Relaxed point defects in GeSi7 (P-43m)

Each is one defect in a periodic cell, named by the atoms that it adds and removes. Nearby atoms may have rearranged, and its site needn't be the most stable one. Unless it was free, the lattice is the bulk crystal's, which may come from another functional.

One interstitial Si atom (Ge6Si43), loosely relaxed in r2SCAN:
49
Lattice="-5.4685 -5.4685 5.4685 -5.4685 5.4685 5.4685 -5.4685 0 -10.937" pbc="T T T"
Si -8.191 0.024 -8.182
Si -9.406 3.957 -6.946
Si -9.538 -1.375 -6.831
Si -6.797 1.398 -6.846
Si -8.169 -2.706 -5.47
Ge -10.92 0.002 -5.459
Ge -5.431 0.008 -5.472
Si -8.145 2.711 -5.439
Si -11.61 -4.613 -4.633
Si -12.286 -1.365 -4.064
Si -6.813 -1.368 -4.085
Si -9.519 1.366 -4.088
Si -9.462 -4.006 -4.012
Si -12.347 4.029 -3.992
Si -2.72 -0.02 -2.757
Si -10.874 -2.662 -2.672
Si -13.641 0.026 -2.734
Si -8.166 0.006 -2.726
Si -10.866 2.721 -2.719
Si -6.842 -4.063 -1.38
Si -4.066 -1.401 -1.403
Si -12.296 1.404 -1.378
Si -6.813 1.391 -1.396
Si -9.513 4.09 -1.366
Si -9.515 -1.31 -1.328
Si -8.189 -2.71 0.006
Ge -10.919 0.038 0.021
Ge -5.458 -0.042 -0.045
Si -8.17 2.725 -0.006
Si -4.05 1.301 1.301
Si -9.54 -4.071 1.362
Si -12.286 -1.363 1.392
Si -6.824 -1.391 1.389
Si -9.522 1.392 1.385
Si -6.807 4.066 1.369
Si -5.385 2.645 2.643
Si -10.899 -2.713 2.73
Si -5.411 -2.729 2.736
Si -8.181 -0.007 2.727
Si -10.912 2.727 2.721
Si -13.64 -0.002 2.757
Si -6.9 -3.993 4.038
Si -9.55 -1.344 4.088
Si -6.805 1.367 4.062
Ge -6.155 4.553 4.578
Si -8.18 2.707 5.442
Si -8.204 -2.691 5.497
Ge -10.942 0.01 5.46
Si -9.544 1.356 6.85

One interstitial Si atom (Ge6Si43, charge +3, atomic moments summing to 0.5 μB), relaxed in r2SCAN:
49
Lattice="-5.4685 -5.4685 5.4685 -5.4685 5.4685 5.4685 -5.4685 0 -10.937" pbc="T T T"
Si -6.839 1.359 -6.86
Si -8.204 -2.685 -5.469
Ge -5.468 0.008 -5.456
Si -8.202 2.698 -5.471
Si -9.594 -4.036 -4.05
Si -6.825 -1.38 -4.069
Si -9.563 1.357 -4.086
Si -10.883 2.785 -2.778
Si -10.99 -2.682 -2.695
Si -5.454 -2.717 -2.719
Si -8.191 0.006 -2.743
Si -2.728 -0.013 -2.728
Si -5.407 2.667 -2.67
Si -6.82 -4.059 -1.376
Si -9.523 -1.4 -1.401
Si -4.077 -1.373 -1.371
Si -12.281 1.425 -1.424
Si -6.854 1.367 -1.37
Si -9.555 4.088 -1.362
Si -8.2 -2.742 0.006
Si -13.674 -0.029 0.007
Ge -10.864 0.001 0.005
Ge -5.467 -0.009 -0.005
Ge -0.075 0.003 -0.012
Si -8.194 2.73 -0.005
Si -9.535 -4.101 1.381
Si -12.26 -1.43 1.43
Si -6.855 -1.372 1.364
Si -1.412 -1.4 1.396
Si -9.541 1.418 1.41
Si -4.082 1.367 1.363
Si -6.854 4.097 1.37
Si -5.482 -2.717 2.71
Si -8.206 -0.011 2.721
Si -2.744 0.008 2.735
Si -5.527 2.669 2.666
Si -13.665 0.013 2.777
Si -4.137 4.041 4.03
Si -6.864 -4.05 4.052
Si -9.545 -1.372 4.089
Si -4.108 -1.382 4.06
Si -6.865 1.367 4.081
Ge -5.466 0.005 5.448
Si -8.21 -2.738 5.47
Ge -10.935 -0.01 5.462
Si -8.202 2.725 5.456
Si -6.846 -1.382 6.825
Si -9.581 1.407 6.837
Si -8.209 0.011 8.155
